Relaxed structures: In0.4375Ga0.5625As0.9375Sb0.0625/In0.4375Al0.375Ga0.1875As on In0.9375Al0.0625P(001)

Each layer is strained to the substrate's lattice, and an alloy is one quasirandom cell.

A superlattice of the two layers (Al11As47Ga16In21Sb), relaxed in r2SCAN:
96
Lattice="8.2859 0 0 0 8.2859 0 0 0 35.1182" pbc="T T T"
Ga 4.157 4.204 0.728
In 8.275 4.201 0.721
In 4.158 8.236 0.735
In 8.276 8.224 0.724
As 2.175 4.24 2.188
As 6.114 4.255 2.209
As 2.07 8.186 2.305
As 6.222 8.178 2.327
In 2.097 2.105 3.715
In 6.195 2.109 3.715
Ga 2.111 6.176 3.72
Ga 6.184 6.178 3.727
As 8.278 6.11 5.065
As 4.16 6.208 5.169
As 4.146 2.065 5.313
As 0.002 2.175 5.259
Ga 4.158 4.16 6.597
Ga 8.271 4.198 6.619
In 8.263 8.231 6.638
Ga 4.16 8.257 6.609
As 2.09 4.222 7.943
As 6.192 4.147 8.023
As 2.194 8.201 8.049
As 6.086 0.012 8.132
Ga 2.204 6.175 9.403
Ga 6.093 6.187 9.419
In 2.095 2.104 9.509
Ga 6.165 2.116 9.511
Sb 0.011 6.22 10.8
As 8.179 2.071 10.94
As 4.144 6.113 10.909
As 4.227 2.179 11.047
Ga 4.156 4.196 12.462
In 4.157 8.242 12.464
In 8.266 0.03 12.565
In 8.268 4.117 12.553
As 2.197 4.218 13.968
As 6.083 4.235 13.991
As 2.098 8.207 14.085
As 6.182 8.199 14.112
In 2.138 2.104 15.526
In 6.146 2.109 15.53
Ga 2.113 6.177 15.48
Ga 6.177 6.179 15.487
As 8.276 6.099 16.818
As 4.158 6.207 16.944
As 0.001 2.177 17.017
As 4.14 2.068 17.189
Al 4.161 4.196 18.411
Al 8.266 4.192 18.381
Al 4.163 8.224 18.416
In 8.261 8.229 18.385
As 2.066 4.254 19.714
As 6.219 4.162 19.808
As 2.17 8.179 19.825
As 6.109 8.276 19.919
In 2.103 2.107 21.237
Al 6.183 2.107 21.246
Ga 2.103 6.181 21.227
Al 6.192 6.187 21.233
As 0.005 6.211 22.529
As 4.148 6.103 22.632
As 8.188 2.069 22.659
As 4.243 2.179 22.769
Al 4.155 4.194 24.178
In 8.273 4.192 24.183
In 4.157 8.233 24.176
In 8.274 8.23 24.182
As 2.179 4.237 25.642
As 6.104 4.251 25.661
As 2.075 8.191 25.755
As 6.213 8.184 25.777
In 2.109 2.104 27.177
In 6.177 2.108 27.179
Ga 2.108 6.179 27.169
Ga 6.183 6.181 27.171
As 8.276 6.103 28.507
As 4.159 6.208 28.618
As 0.001 2.175 28.7
As 4.141 2.068 28.814
Al 4.162 4.185 30.067
Al 8.267 4.191 30.06
Al 4.162 8.236 30.073
In 8.261 8.23 30.069
As 2.073 4.249 31.382
As 6.214 4.157 31.475
As 2.177 8.183 31.495
As 6.099 8.283 31.589
In 2.106 2.108 32.911
Al 6.182 2.11 32.921
Ga 2.109 6.179 32.891
Al 6.189 6.186 32.894
As 0.007 6.213 34.181
As 8.189 2.07 34.329
As 4.149 6.114 34.301
As 4.241 2.179 34.443
